Relaxed crystal structures

Rb3Bi (P63/mmc), relaxed in r2SCAN+rVV10:
{"group": "P6_3/mmc", "cell": {"a": 6.407, "c": 11.309}, "sites": [["Rb", "2b", 0, 0, 0.25], ["Rb", "4f", "1/3", "2/3", 0.5833], ["Bi", "2c", "1/3", "2/3", 0.25]]}

Na2AuBi (P63/mmc), relaxed in r2SCAN+rVV10:
{"group": "P6_3/mmc", "cell": {"a": 4.945, "c": 9.817}, "sites": [["Au", "2b", 0, 0, 0.25], ["Na", "4f", "1/3", "2/3", 0.5875], ["Bi", "2c", "1/3", "2/3", 0.25]]}

Na2AgBi (P63/mmc), relaxed in r2SCAN+rVV10:
{"group": "P6_3/mmc", "cell": {"a": 5.007, "c": 9.752}, "sites": [["Ag", "2b", 0, 0, 0.25], ["Na", "4f", "1/3", "2/3", 0.5863], ["Bi", "2c", "1/3", "2/3", 0.25]]}

Na4AgAuBi2 (P-6m2), relaxed in r2SCAN+rVV10:
{"group": "P-6m2", "cell": {"a": 4.976, "c": 9.785}, "sites": [["Au", "1a", 0, 0, 0], ["Ag", "1b", 0, 0, 0.5], ["Bi", "1c", "1/3", "2/3", 0], ["Bi", "1f", "2/3", "1/3", 0.5], ["Na", "2h", "1/3", "2/3", 0.3379], ["Na", "2i", "2/3", "1/3", 0.164]]}

Na2AuBi (P63/mmc), relaxed in r2SCAN+rVV10:
{"group": "P6_3/mmc", "cell": {"a": 4.909, "c": 9.618}, "sites": [["Bi", "2b", 0, 0, 0.25], ["Na", "4f", "1/3", "2/3", 0.5777], ["Au", "2c", "1/3", "2/3", 0.25]]}

Rb2AgBi (P63/mmc), relaxed in r2SCAN+rVV10:
{"group": "P6_3/mmc", "cell": {"a": 5.277, "c": 12.229}, "sites": [["Ag", "2b", 0, 0, 0.25], ["Rb", "4f", "1/3", "2/3", 0.587], ["Bi", "2c", "1/3", "2/3", 0.25]]}
